Relaxed point defects in Ga2Ge2O7 (C2/c)

Each is one defect in a periodic cell, named by the atoms that it adds and removes. Nearby atoms may have rearranged, and its site needn't be the most stable one. Unless it was free, the lattice is the bulk crystal's, which may come from another functional.

One O vacancy (Ga16Ge16O55, charge +2), loosely relaxed in r2SCAN:
87
Lattice="3.5218 0 -9.2049 7.22 -7.9933 -0.0727 -7.22 -7.9933 0.0727" pbc="T T T"
Ga 6.015 -11.18 -9.114
Ga 9.398 -7.371 -9.098
Ga 5.746 -3.441 -9.073
Ga 2.127 -7.426 -9.028
O 8.239 -8.588 -8.413
O 0.925 -8.601 -8.345
O -3.221 -7.215 -8.314
O 3.879 -7.355 -8.222
O 4.511 -4.471 -8.225
O 0.239 -11.368 -8.15
O 5.064 -9.924 -8.083
O 0.388 -3.319 -8.126
O 1.58 -13.812 -7.958
O -2.038 -9.766 -7.984
O 1.65 -5.814 -7.957
Ge 4.631 -5.975 -7.365
Ge 1.016 -9.991 -7.319
Ge 1.088 -1.92 -7.248
O -0.914 -6.302 -7.121
O 6.242 -6.568 -6.999
O 2.607 -10.608 -6.887
Ge -2.506 -6.853 -6.762
O 2.636 -2.495 -6.659
Ge 4.303 -2.039 -6.563
Ge 4.208 -10.011 -6.496
Ge 0.71 -5.958 -6.454
Ge 7.833 -5.982 -6.545
O 7.243 -9.805 -5.906
O 3.708 -13.859 -5.784
O 0.08 -9.8 -5.804
O 3.738 -5.807 -5.829
O 4.985 -11.404 -5.701
O -2.894 -8.346 -5.74
O 8.58 -7.381 -5.698
O 1.403 -7.374 -5.64
O 4.344 -8.612 -5.495
O 5.005 -3.232 -5.501
O 0.728 -12.616 -5.406
O 0.735 -4.595 -5.407
Ga 3.156 -7.397 -4.831
Ga -0.503 -3.428 -4.788
Ga -0.43 -11.4 -4.724
Ga -4.231 -7.36 -4.605
Ga 7.561 -8.589 -4.491
Ga 3.996 -12.541 -4.436
Ga 0.408 -8.566 -4.391
Ga 4.022 -4.581 -4.405
O -0.862 -7.345 -3.885
O 2.787 -11.373 -3.76
O 6.442 -7.339 -3.819
O 2.73 -3.52 -3.712
O -5.069 -8.732 -3.63
O 2.139 -8.565 -3.613
O -1.5 -4.623 -3.562
O -1.46 -12.583 -3.524
O 3.461 -6.193 -3.399
O -0.215 -2.174 -3.392
O -0.115 -10.159 -3.334
O -3.893 -6.084 -3.28
Ge 2.91 -9.941 -2.808
Ge 2.881 -2.088 -2.766
Ge -0.737 -13.979 -2.675
Ge -0.75 -6.026 -2.742
O -2.694 -9.516 -2.438
O 4.5 -9.39 -2.337
O 0.858 -5.514 -2.28
O 0.819 -13.409 -2.061
Ge -1.116 -10.045 -1.857
Ge 6.097 -9.999 -1.943
Ge 2.498 -6.035 -1.913
Ge 2.448 -13.995 -1.803
O 1.977 -10.103 -1.293
O 5.492 -6.164 -1.281
O 1.933 -2.201 -1.268
O -1.702 -6.175 -1.231
O -0.404 -8.611 -1.052
O 6.846 -8.605 -1.118
O -4.55 -7.537 -0.98
O 3.207 -4.647 -1.032
O 3.167 -12.687 -0.808
O -1.035 -11.385 -0.76
O 2.583 -7.397 -0.846
O -1.033 -3.387 -0.832
Ga -5.846 -8.569 -0.254
Ga -2.283 -12.575 -0.151
Ga 1.317 -8.538 -0.239
Ga -2.184 -4.598 -0.142

One Ga vacancy (Ga15Ge16O56, charge -3), loosely relaxed in r2SCAN:
87
Lattice="3.5218 0 -9.2049 7.22 -7.9933 -0.0727 -7.22 -7.9933 0.0727" pbc="T T T"
Ga 9.388 -7.42 -9.081
Ga 5.748 -3.382 -9.061
Ga 5.805 -11.417 -9.029
Ga 2.161 -7.411 -8.971
O 8.158 -8.669 -8.583
O 4.522 -4.606 -8.481
O 4.583 -12.587 -8.404
O 0.289 -11.356 -8.21
O 0.945 -8.544 -8.238
O 3.903 -7.326 -8.206
O -3.34 -7.358 -8.111
O 0.312 -3.331 -8.123
O 1.533 -13.829 -8.035
O 5.201 -9.807 -7.998
O -2.021 -9.814 -7.917
O 1.494 -5.827 -7.945
Ge 4.652 -5.921 -7.358
Ge 4.513 -13.927 -7.289
Ge 1.046 -10.011 -7.332
Ge 1.083 -1.911 -7.29
O 2.671 -10.577 -7.009
O 6.265 -6.445 -6.996
O 2.701 -2.505 -6.963
O -1.098 -6.47 -6.672
Ge 4.256 -10.013 -6.494
Ge 0.735 -14.061 -6.439
Ge 0.559 -5.965 -6.435
Ge -2.911 -9.939 -6.329
O 3.432 -13.596 -5.975
O 7.343 -9.845 -5.868
O 8.561 -7.586 -5.95
O 3.665 -5.831 -5.865
O 0.164 -9.901 -5.793
O 5.041 -3.538 -5.794
O 5.009 -11.363 -5.646
O 1.309 -7.36 -5.593
O 4.261 -8.585 -5.519
O 0.742 -12.671 -5.395
O 0.764 -4.586 -5.407
O -2.703 -8.831 -5.075
Ga -0.501 -11.488 -4.806
Ga 3.058 -7.413 -4.83
Ga -0.485 -3.408 -4.773
Ga 7.772 -8.514 -4.518
Ga 3.997 -4.561 -4.469
Ga 3.926 -12.725 -4.439
Ga 0.328 -8.614 -4.413
O 6.451 -7.39 -3.872
O 2.829 -11.371 -3.815
O 2.89 -3.304 -3.758
O -1.489 -12.654 -3.563
O 2.098 -8.651 -3.625
O -0.765 -7.473 -3.559
O -1.476 -4.638 -3.619
O -0.232 -10.209 -3.383
O 3.345 -6.143 -3.447
O -0.193 -2.161 -3.392
O -5.215 -8.462 -3.254
O -3.578 -6.154 -3.192
Ge 2.896 -10.009 -2.766
Ge -0.665 -14.024 -2.74
Ge -4.303 -9.836 -2.727
Ge -0.792 -5.989 -2.703
O 4.499 -9.381 -2.395
O 0.932 -13.445 -2.301
O 0.837 -5.377 -2.34
Ge 6.109 -9.968 -1.965
O -2.742 -9.374 -2.047
Ge -1.131 -10.007 -1.858
Ge -4.649 -6.046 -1.85
Ge 2.425 -5.976 -1.924
O 5.581 -6.194 -1.319
O 1.984 -10.154 -1.234
O 1.998 -2.146 -1.237
O 6.875 -8.614 -1.091
O -1.589 -6.133 -1.121
O 3.222 -4.644 -1.058
O 3.254 -12.598 -1.015
O 2.537 -7.401 -0.95
O -1.038 -11.438 -0.887
O -0.367 -8.685 -0.925
O -1.064 -3.391 -0.897
O -4.63 -7.297 -0.636
Ga -2.26 -12.6 -0.218
Ga 1.379 -8.568 -0.184
Ga -5.822 -8.564 -0.124
Ga -2.255 -4.538 -0.136

One Ga vacancy (Ga15Ge16O56, charge -2, atomic moments summing to 0.8 μB), loosely relaxed in r2SCAN:
87
Lattice="3.5218 0 -9.2049 7.22 -7.9933 -0.0727 -7.22 -7.9933 0.0727" pbc="T T T"
Ga 9.384 -7.422 -9.089
Ga 5.798 -11.426 -9.039
Ga 2.152 -7.411 -8.98
Ga 5.764 -3.402 -9.036
O 8.146 -8.667 -8.593
O 4.592 -12.611 -8.422
O 4.516 -4.546 -8.372
O 0.938 -8.558 -8.265
O 0.286 -11.355 -8.186
O 3.898 -7.324 -8.205
O -3.338 -7.373 -8.109
O 0.302 -3.336 -8.129
O 1.542 -13.835 -8.037
O 5.188 -9.818 -8.003
O -2.01 -9.783 -7.9
O 1.507 -5.829 -7.95
Ge 8.228 -9.892 -7.372
Ge 4.532 -13.935 -7.294
Ge 1.041 -9.997 -7.315
Ge 4.658 -5.946 -7.349
O 2.656 -10.559 -6.953
O 6.279 -6.453 -7.003
O 2.635 -2.489 -6.916
O -1.079 -6.528 -6.706
Ge 4.26 -10.006 -6.484
Ge 4.248 -1.983 -6.496
Ge 0.742 -14.068 -6.445
Ge 0.568 -5.979 -6.44
O 3.457 -13.611 -5.98
O 7.306 -9.841 -5.864
O 8.576 -7.588 -5.939
O 0.124 -9.85 -5.787
O 3.717 -5.793 -5.836
O 5.001 -11.358 -5.633
O 1.36 -7.351 -5.588
O 5.018 -3.358 -5.65
O 4.299 -8.56 -5.532
O 0.745 -12.648 -5.437
O 0.749 -4.589 -5.428
O -2.973 -8.608 -5.265
Ga -0.451 -11.467 -4.772
Ga 3.113 -7.393 -4.82
Ga -0.494 -3.421 -4.765
Ga 7.771 -8.522 -4.516
Ga 3.918 -12.723 -4.448
Ga 0.43 -8.602 -4.377
Ga 4.009 -4.553 -4.414
O 6.456 -7.398 -3.867
O 2.808 -11.377 -3.815
O 2.856 -3.319 -3.757
O -1.457 -12.651 -3.574
O 2.158 -8.636 -3.599
O -0.811 -7.508 -3.649
O -1.481 -4.661 -3.626
O -0.191 -10.198 -3.366
O 3.385 -6.144 -3.417
O -0.17 -2.183 -3.38
O -5.172 -8.51 -3.31
O -3.592 -6.16 -3.219
Ge 2.919 -10.028 -2.752
Ge -0.66 -14.033 -2.733
Ge -4.348 -9.889 -2.678
Ge -0.817 -6.037 -2.737
O 4.52 -9.408 -2.381
O 0.827 -5.463 -2.367
O 0.934 -13.45 -2.299
O -2.729 -9.411 -2.164
Ge 6.13 -9.989 -1.954
Ge -1.123 -10.016 -1.854
Ge -4.64 -6.038 -1.862
Ge 2.428 -5.998 -1.916
O 5.575 -6.193 -1.32
O 1.981 -10.157 -1.235
O 1.987 -2.156 -1.195
O 6.885 -8.615 -1.095
O -1.605 -6.151 -1.145
O 3.262 -12.596 -1.029
O 3.205 -4.647 -1.044
O -1.042 -11.433 -0.865
O -0.372 -8.672 -0.948
O 2.546 -7.395 -0.907
O -1.036 -3.394 -0.859
O -4.603 -7.313 -0.669
Ga -2.263 -12.601 -0.206
Ga 1.375 -8.576 -0.187
Ga -5.822 -8.534 -0.134
Ga -2.249 -4.546 -0.143

One Ge vacancy (Ga16Ge15O56, charge -4), loosely relaxed in r2SCAN:
87
Lattice="3.5218 0 -9.2049 7.22 -7.9933 -0.0727 -7.22 -7.9933 0.0727" pbc="T T T"
Ga 5.802 -11.28 -9.152
Ga 9.53 -7.387 -9.121
Ga 5.709 -3.431 -9.029
O 4.749 -12.574 -8.447
O 8.347 -8.544 -8.354
O 0.272 -11.346 -8.256
O -3.174 -7.258 -8.2
O 4.59 -4.586 -8.206
O 3.785 -7.368 -8.08
O 1.174 -5.855 -8.118
O 0.285 -3.302 -8.122
O 1.577 -13.826 -8.023
O 5.143 -9.762 -8.039
O -2.036 -9.816 -7.94
O 0.964 -8.535 -7.86
Ge 4.669 -13.87 -7.315
Ge 4.661 -6.085 -7.321
Ge 1.086 -1.971 -7.293
Ge 1.053 -10.116 -7.216
O 2.693 -10.699 -6.987
O 6.309 -6.595 -6.911
O 2.666 -2.598 -6.852
Ge 0.698 -13.976 -6.48
Ge 4.259 -10.027 -6.518
O -1.075 -6.448 -6.463
Ge -2.956 -9.96 -6.422
Ge 0.634 -5.992 -6.438
O 3.533 -13.67 -5.958
O 7.382 -9.741 -5.855
O 3.768 -5.876 -5.776
O 5.11 -11.387 -5.743
O 0.156 -9.893 -5.691
O 0.68 -12.467 -5.645
O 8.664 -7.273 -5.585
O 0.829 -4.504 -5.555
O 4.339 -8.641 -5.49
O -2.935 -8.487 -5.54
O 4.971 -3.294 -5.542
O 1.392 -7.275 -5.437
Ga -0.391 -3.389 -4.788
Ga -0.498 -11.467 -4.691
Ga 3.17 -7.49 -4.711
Ga -4.004 -7.335 -4.613
Ga 4.054 -12.573 -4.442
Ga 7.623 -8.485 -4.436
Ga 3.977 -4.619 -4.402
Ga 0.537 -8.648 -4.294
O 2.901 -11.247 -4.012
O 6.273 -7.452 -3.813
O 2.697 -3.487 -3.756
O -1.505 -12.684 -3.579
O -5.05 -8.64 -3.551
O -0.805 -7.681 -3.568
O -1.39 -4.491 -3.591
O 2.253 -8.747 -3.53
O -3.082 -6.257 -3.459
O -0.118 -2.136 -3.352
O -0.127 -10.266 -3.29
O 3.356 -6.188 -3.345
Ge -1.109 -6.118 -2.869
Ge 2.824 -2.063 -2.777
Ge -0.573 -14.03 -2.733
O 1.059 -13.65 -2.577
Ge 2.971 -10.253 -2.563
O 0.664 -5.593 -2.513
O -2.733 -9.618 -2.417
O 4.54 -9.419 -2.259
Ge 2.246 -6.036 -1.945
Ge -1.133 -10.072 -1.848
Ge -1.039 -1.973 -1.824
O 3.428 -11.839 -1.383
O 1.698 -10.03 -1.278
O 5.578 -6.211 -1.323
O -1.692 -6.07 -1.189
O 1.946 -2.2 -1.244
O 7.013 -8.586 -1.09
O 3.096 -4.694 -1.052
O -1.092 -11.498 -0.869
O -0.755 -8.66 -0.847
O 2.332 -7.349 -0.818
O -4.145 -7.607 -0.673
O -0.903 -3.313 -0.722
Ga -2.343 -12.664 -0.269
Ga -2.305 -4.446 -0.304
Ga 1.041 -8.481 -0.164
Ga -5.617 -8.464 -0.144
Ga -2.394 -7.491 -0.136

One Ge vacancy (Ga16Ge15O56, charge -3, atomic moments summing to 0.8 μB), loosely relaxed in r2SCAN:
87
Lattice="3.5218 0 -9.2049 7.22 -7.9933 -0.0727 -7.22 -7.9933 0.0727" pbc="T T T"
Ga 5.806 -11.248 -9.135
Ga 9.518 -7.409 -9.093
Ga 5.714 -3.426 -9.028
O 4.743 -12.572 -8.499
O 8.342 -8.575 -8.36
O 0.275 -11.375 -8.212
O -3.187 -7.257 -8.2
O 4.615 -4.586 -8.197
O 3.788 -7.36 -8.09
O 1.195 -5.853 -8.135
O 0.275 -3.328 -8.109
O 1.569 -13.834 -8.012
O 5.159 -9.742 -8.037
O 0.921 -8.562 -7.951
O -2.036 -9.818 -7.941
Ge 4.677 -13.852 -7.345
Ge 4.669 -6.09 -7.322
Ge 1.098 -2.002 -7.301
Ge 1.076 -10.1 -7.235
O 2.713 -10.675 -6.988
O 6.312 -6.622 -6.897
O 2.672 -2.635 -6.85
Ge 0.696 -14 -6.466
Ge 4.28 -10 -6.511
O -1.068 -6.452 -6.51
Ge 0.641 -5.995 -6.458
Ge 4.265 -1.995 -6.504
O 3.549 -13.663 -5.985
O 7.402 -9.764 -5.86
O 3.769 -5.874 -5.78
O 5.116 -11.374 -5.747
O 0.178 -9.899 -5.709
O 8.695 -7.295 -5.585
O 4.979 -3.32 -5.55
O 0.695 -12.56 -5.513
O 4.365 -8.625 -5.469
O -2.904 -8.535 -5.521
O 1.401 -7.311 -5.491
O 0.833 -4.539 -5.523
Ga -0.392 -3.404 -4.79
Ga -0.495 -11.441 -4.731
Ga 3.153 -7.492 -4.721
Ga -3.956 -7.35 -4.647
Ga 4.049 -12.569 -4.462
Ga 7.694 -8.54 -4.454
Ga 3.944 -4.607 -4.424
Ga 0.537 -8.646 -4.303
O 2.863 -11.278 -3.996
O 6.394 -7.432 -3.813
O 2.706 -3.449 -3.766
O -1.512 -12.677 -3.574
O -0.802 -7.645 -3.622
O -1.402 -4.481 -3.587
O 2.251 -8.745 -3.538
O -5.022 -8.607 -3.512
O -3.117 -6.245 -3.47
O 3.363 -6.177 -3.351
O -0.11 -2.138 -3.36
O -0.144 -10.268 -3.307
Ge -1.086 -6.102 -2.876
Ge 6.454 -6.047 -2.779
Ge 2.844 -2.05 -2.758
Ge 2.978 -10.258 -2.564
O 0.668 -5.576 -2.471
O -2.727 -9.586 -2.358
O 0.941 -13.663 -2.319
O 4.551 -9.412 -2.298
Ge 2.257 -6.03 -1.935
Ge -1.116 -10.074 -1.84
Ge -1.035 -1.963 -1.831
O 3.422 -11.821 -1.385
O 1.691 -10.03 -1.285
O 5.496 -6.234 -1.294
O -1.717 -6.052 -1.218
O 1.954 -2.178 -1.23
O 7.005 -8.551 -1.119
O 3.101 -4.669 -1.065
O -1.086 -11.55 -0.917
O -0.732 -8.652 -0.869
O 2.365 -7.35 -0.821
O -4.224 -7.509 -0.672
O -0.913 -3.284 -0.704
Ga -2.304 -4.444 -0.313
Ga -2.365 -12.646 -0.227
Ga 1.052 -8.465 -0.171
Ga -2.436 -7.462 -0.182
Ga -5.63 -8.46 -0.126

One interstitial O atom (Ga16Ge16O57, charge -2), loosely relaxed in r2SCAN:
89
Lattice="3.5218 0 -9.2049 7.22 -7.9933 -0.0727 -7.22 -7.9933 0.0727" pbc="T T T"
Ga 9.375 -7.414 -9.083
Ga 5.748 -11.338 -9.018
Ga 5.873 -3.334 -9.01
Ga 2.169 -7.534 -8.781
O 0.802 -8.795 -8.633
O 4.568 -12.601 -8.47
O 4.048 -7.04 -8.54
O 8.162 -8.549 -8.361
O -3.319 -7.322 -8.155
O 4.579 -4.318 -8.203
O 0.287 -3.309 -8.198
O 0.325 -11.358 -8.092
O 5.101 -9.751 -8
O 1.616 -13.809 -7.948
O -1.996 -9.727 -7.925
O 1.533 -5.854 -7.892
Ge 4.605 -13.921 -7.361
Ge 8.235 -9.957 -7.353
Ge 4.696 -5.851 -7.423
Ge 1.248 -9.891 -7.288
O 6.288 -6.47 -6.999
O 2.639 -10.985 -6.905
O 2.638 -8.523 -6.907
O 2.64 -2.511 -6.898
O -1.009 -6.469 -6.805
Ge 4.03 -9.891 -6.52
Ge 0.673 -13.922 -6.444
Ge -2.954 -9.954 -6.45
Ge 0.583 -5.849 -6.383
O 3.66 -13.806 -5.858
O 7.273 -9.727 -5.88
O 3.747 -5.855 -5.913
O 0.181 -9.753 -5.805
O 4.952 -11.358 -5.715
O 8.599 -7.324 -5.652
O 0.699 -4.318 -5.601
O 4.993 -3.306 -5.605
O -2.877 -8.542 -5.448
O 0.714 -12.602 -5.337
O 1.232 -7.041 -5.268
O 4.472 -8.796 -5.174
Ga 3.109 -7.531 -5.023
Ga -0.466 -11.338 -4.787
Ga -0.596 -3.333 -4.796
Ga -4.096 -7.414 -4.723
Ga 4.005 -12.535 -4.493
Ga 7.584 -8.538 -4.462
Ga 4.005 -4.629 -4.465
Ga 0.35 -8.515 -4.366
O 2.83 -11.43 -3.668
O 2.128 -8.661 -3.675
O 6.439 -7.368 -3.715
O 2.78 -3.492 -3.722
O -1.489 -12.6 -3.588
O -5.093 -8.68 -3.58
O -0.917 -7.482 -3.555
O -1.468 -4.677 -3.602
O 3.428 -6.209 -3.494
O -0.189 -10.141 -3.355
O -0.215 -2.16 -3.357
O -3.814 -6.147 -3.349
Ge 2.9 -9.965 -2.752
Ge 2.878 -2.048 -2.774
Ge -0.724 -13.925 -2.687
Ge -0.765 -6.023 -2.628
O -2.728 -9.441 -2.394
O 0.879 -13.325 -2.301
O 0.879 -5.474 -2.301
O 4.486 -9.439 -2.209
Ge 2.523 -6.023 -1.973
Ge 2.482 -13.924 -1.914
Ge -1.143 -9.967 -1.849
Ge -1.121 -2.045 -1.826
O 5.57 -6.149 -1.253
O 1.948 -10.141 -1.245
O 1.971 -2.161 -1.245
O -1.668 -6.209 -1.107
O 3.248 -12.599 -1.015
O 6.852 -8.677 -1.023
O 2.675 -7.481 -1.044
O 3.223 -4.677 -0.998
O -1.075 -11.433 -0.934
O -0.372 -8.666 -0.922
O -4.682 -7.367 -0.886
O -1.024 -3.487 -0.875
Ga 1.407 -8.515 -0.234
Ga -2.25 -12.535 -0.108
Ga -5.825 -8.537 -0.138
Ga -2.246 -4.629 -0.136

One interstitial O atom (Ga16Ge16O57, charge -1, atomic moments summing to 0.9 μB), loosely relaxed in r2SCAN:
89
Lattice="3.5218 0 -9.2049 7.22 -7.9933 -0.0727 -7.22 -7.9933 0.0727" pbc="T T T"
Ga 9.348 -7.412 -9.086
Ga 5.755 -11.366 -9.047
Ga 5.835 -3.339 -9.015
Ga 2.212 -7.444 -8.877
O 4.568 -12.6 -8.453
O 0.909 -8.699 -8.459
O 4.058 -7.058 -8.509
O 8.142 -8.581 -8.405
O 4.559 -4.337 -8.203
O 0.278 -3.328 -8.189
O 0.317 -11.322 -8.138
O -3.35 -7.336 -8.136
O 1.598 -13.806 -7.96
O 5.099 -9.79 -8.019
O -1.998 -9.724 -7.92
O 1.541 -5.838 -7.915
Ge 4.6 -13.935 -7.364
Ge 8.233 -9.964 -7.362
Ge 4.7 -5.854 -7.392
Ge 1.231 -9.98 -7.245
O 6.289 -6.481 -6.985
O 2.641 -11.051 -6.905
O 2.638 -8.585 -6.905
O 2.64 -2.503 -6.901
O -1.011 -6.48 -6.817
Ge 4.048 -9.98 -6.562
Ge 0.678 -13.936 -6.441
Ge -2.954 -9.961 -6.443
Ge 0.579 -5.854 -6.414
O 7.277 -9.725 -5.884
O 3.737 -5.838 -5.891
O 3.678 -13.804 -5.846
O 0.183 -9.793 -5.786
O 4.962 -11.323 -5.669
O 8.629 -7.337 -5.669
O 0.72 -4.337 -5.603
O 5.001 -3.327 -5.615
O 0.713 -12.6 -5.354
O -2.86 -8.577 -5.402
O 4.369 -8.699 -5.348
O 1.222 -7.06 -5.298
Ga 3.068 -7.443 -4.928
Ga -0.475 -11.366 -4.758
Ga -0.556 -3.339 -4.791
Ga -4.069 -7.411 -4.72
Ga 4.001 -12.539 -4.471
Ga 7.62 -8.537 -4.467
Ga 4.006 -4.596 -4.457
Ga 0.332 -8.524 -4.371
O 6.402 -7.381 -3.79
O 2.791 -11.416 -3.718
O 2.113 -8.648 -3.669
O 2.798 -3.44 -3.729
O -1.487 -12.61 -3.569
O -0.931 -7.486 -3.561
O -1.462 -4.66 -3.605
O -5.078 -8.635 -3.537
O 3.418 -6.179 -3.468
O -0.182 -2.156 -3.364
O -0.211 -10.14 -3.35
O -3.792 -6.151 -3.334
Ge 2.888 -9.973 -2.771
Ge -0.738 -13.974 -2.704
Ge -4.34 -10.014 -2.674
Ge -0.755 -6.017 -2.659
O 4.505 -9.424 -2.364
O 0.879 -13.425 -2.302
O 0.88 -5.467 -2.302
O -2.749 -9.424 -2.239
Ge 2.495 -13.973 -1.897
Ge 6.096 -10.013 -1.928
Ge 2.514 -6.017 -1.942
Ge -1.131 -9.972 -1.831
O 1.969 -10.14 -1.251
O 5.55 -6.152 -1.267
O 1.94 -2.155 -1.237
O 6.836 -8.634 -1.064
O -1.658 -6.178 -1.132
O 3.244 -12.608 -1.034
O 2.69 -7.485 -1.038
O 3.219 -4.66 -0.996
O -1.034 -11.417 -0.884
O -0.356 -8.65 -0.93
O -1.044 -3.436 -0.87
O -4.647 -7.379 -0.81
Ga 1.426 -8.523 -0.23
Ga -2.243 -12.539 -0.13
Ga -5.863 -8.536 -0.133
Ga -2.249 -4.596 -0.144

One interstitial Ga atom (Ga17Ge16O56, charge +3), relaxed in r2SCAN:
89
Lattice="3.5218 0 -9.2049 7.22 -7.9933 -0.0727 -7.22 -7.9933 0.0727" pbc="T T T"
Ga 9.373 -7.415 -9.066
Ga 5.81 -3.317 -9.131
Ga 5.769 -11.357 -8.966
O 0.385 -11.133 -8.436
O 8.147 -8.533 -8.351
O 4.547 -4.366 -8.415
O -3.258 -7.188 -8.313
O 3.983 -7.139 -8.232
O 4.49 -12.308 -8.11
O 0.274 -3.336 -8.125
O 1.669 -13.767 -7.981
O -1.984 -9.723 -7.955
O 5.19 -9.705 -7.978
O 1.395 -8.438 -8.02
O 1.556 -5.763 -7.775
Ge 4.818 -5.752 -7.443
Ge 4.541 -13.854 -7.342
Ge 1.075 -10.026 -7.252
Ge 8.231 -9.942 -7.34
O 6.353 -6.416 -6.958
O 2.637 -10.722 -6.902
Ga 2.641 -7.282 -6.903
O -1.07 -6.415 -6.854
O 2.639 -2.493 -6.899
Ge 4.202 -10.03 -6.557
Ge 0.74 -13.854 -6.463
Ge -2.952 -9.941 -6.465
Ge 0.462 -5.751 -6.362
O 3.728 -5.768 -6.027
O 7.261 -9.724 -5.851
O 3.612 -13.767 -5.824
O 0.089 -9.706 -5.828
O 3.886 -8.439 -5.789
O 0.791 -12.313 -5.688
O 5.004 -3.334 -5.677
O 1.296 -7.141 -5.576
O -2.863 -8.529 -5.459
O 8.539 -7.192 -5.496
O 4.892 -11.135 -5.37
O 0.73 -4.369 -5.383
Ga -0.489 -11.356 -4.84
Ga -4.092 -7.416 -4.741
Ga -0.533 -3.315 -4.675
Ga 4.022 -4.669 -4.551
Ga 3.994 -12.596 -4.385
Ga 0.514 -8.464 -4.435
Ga 7.587 -8.518 -4.446
Ga 4.066 -7.95 -3.97
O -1.373 -12.746 -3.75
O 6.046 -7.524 -3.832
O 2.252 -8.775 -3.698
O -5.05 -8.67 -3.576
O -1.468 -4.675 -3.601
O 3.005 -3.476 -3.632
O 2.693 -11.718 -3.45
O -0.723 -7.485 -3.536
O -0.105 -10.179 -3.425
O 3.509 -6.237 -3.405
O -3.685 -6.263 -3.288
O -0.181 -2.099 -3.303
Ge 6.397 -6.073 -2.787
Ge 2.723 -10.161 -2.703
Ge -4.282 -10 -2.687
Ge -0.712 -5.988 -2.66
O 4.43 -9.435 -2.62
O 0.88 -14.22 -2.308
O 0.879 -5.331 -2.298
O -2.673 -9.434 -1.984
Ge -0.966 -10.16 -1.899
Ge 6.038 -9.998 -1.914
Ge 2.471 -5.99 -1.941
Ge -4.64 -6.073 -1.816
O 5.448 -6.26 -1.312
O 1.937 -2.101 -1.298
O 1.862 -10.182 -1.177
O -1.751 -6.236 -1.196
O -0.937 -11.713 -1.146
O 2.48 -7.488 -1.067
O 6.808 -8.668 -1.028
O 3.224 -4.68 -0.995
O -1.252 -3.47 -0.962
O -0.495 -8.773 -0.906
O 3.129 -12.749 -0.848
O -4.291 -7.525 -0.772
Ga -2.309 -7.95 -0.635
Ga -2.237 -12.595 -0.214
Ga -5.829 -8.518 -0.156
Ga 1.242 -8.464 -0.166
Ga -2.265 -4.669 -0.049

One interstitial Ga atom (Ga17Ge16O56, charge +1), loosely relaxed in r2SCAN:
89
Lattice="3.5218 0 -9.2049 7.22 -7.9933 -0.0727 -7.22 -7.9933 0.0727" pbc="T T T"
Ga 9.541 -7.461 -9.066
Ga 5.912 -3.345 -9.008
Ga 5.769 -11.348 -8.946
O 0.128 -8.616 -8.582
O 8.26 -8.577 -8.397
O 4.574 -4.444 -8.444
O 4.463 -12.393 -8.252
O -3.089 -7.247 -8.277
O 0.452 -11.199 -8.232
O 3.959 -7.196 -8.177
O 0.283 -3.334 -8.109
O 5.139 -9.749 -7.981
O 1.731 -13.834 -7.943
O -2.128 -9.848 -7.944
O 1.499 -5.861 -7.82
Ge 1.189 -9.646 -7.378
Ge 4.767 -5.799 -7.406
Ge 4.578 -13.85 -7.334
Ge 8.218 -9.932 -7.314
O 6.363 -6.359 -6.95
O 2.593 -10.807 -6.888
Ga 2.581 -7.583 -6.884
O 2.576 -2.485 -6.707
O -1.085 -6.23 -6.558
Ge 4.138 -10.091 -6.545
Ge 4.237 -1.962 -6.492
Ge 0.772 -13.856 -6.439
Ge 0.566 -5.718 -6.317
O 3.68 -5.808 -5.996
O 3.546 -13.783 -5.89
O 0.132 -9.706 -5.861
O 7.178 -9.708 -5.871
O 4.074 -8.503 -5.715
O 4.993 -3.339 -5.656
O 8.537 -7.287 -5.569
O -2.833 -8.51 -5.467
O 1.329 -7.089 -5.463
O 0.862 -12.474 -5.419
O 4.926 -11.239 -5.438
O 0.846 -4.286 -5.402
Ga -0.451 -11.337 -4.917
Ga -4.122 -7.457 -4.767
Ga -0.505 -3.34 -4.686
Ga 4.061 -12.661 -4.461
Ga 7.551 -8.525 -4.453
Ga 4.001 -4.701 -4.548
Ga 0.543 -8.52 -4.446
Ga 4.118 -7.992 -3.918
O -1.447 -12.725 -3.773
O 6.068 -7.514 -3.785
O 2.305 -8.893 -3.749
O -5.083 -8.759 -3.656
O -1.389 -4.757 -3.674
O 2.977 -3.575 -3.559
O -0.088 -10.215 -3.424
O -0.598 -7.573 -3.383
O -3.644 -6.268 -3.384
O 2.863 -11.823 -3.305
O 3.537 -6.295 -3.333
O -0.201 -2.12 -3.307
Ge 6.363 -6.005 -2.793
Ge 2.897 -2.054 -2.775
Ge 2.769 -10.201 -2.662
O 0.873 -13.871 -2.62
Ge -0.646 -6.005 -2.645
O 4.458 -9.442 -2.545
O 0.921 -5.294 -2.275
O -2.683 -9.372 -2.227
Ge 2.525 -13.803 -2.093
Ge -1.027 -10.143 -1.94
Ge 6.106 -9.981 -1.852
Ge 2.495 -6.001 -1.88
O 5.561 -6.256 -1.25
O -1.032 -11.706 -1.209
O 1.829 -10.209 -1.185
O -4.452 -7.374 -1.182
O -1.748 -6.237 -1.232
O 2.055 -2.133 -1.229
O 2.354 -7.549 -1.099
O 6.945 -8.679 -1.029
O -1.265 -3.503 -0.985
O 3.28 -4.757 -0.886
O 3.14 -12.728 -0.821
O -0.658 -8.85 -0.774
Ga -2.558 -7.902 -0.848
Ga 1.126 -8.505 -0.158
Ga -2.185 -12.559 -0.077
Ga -5.416 -8.498 -0.012
Ga -2.267 -4.702 -0.049
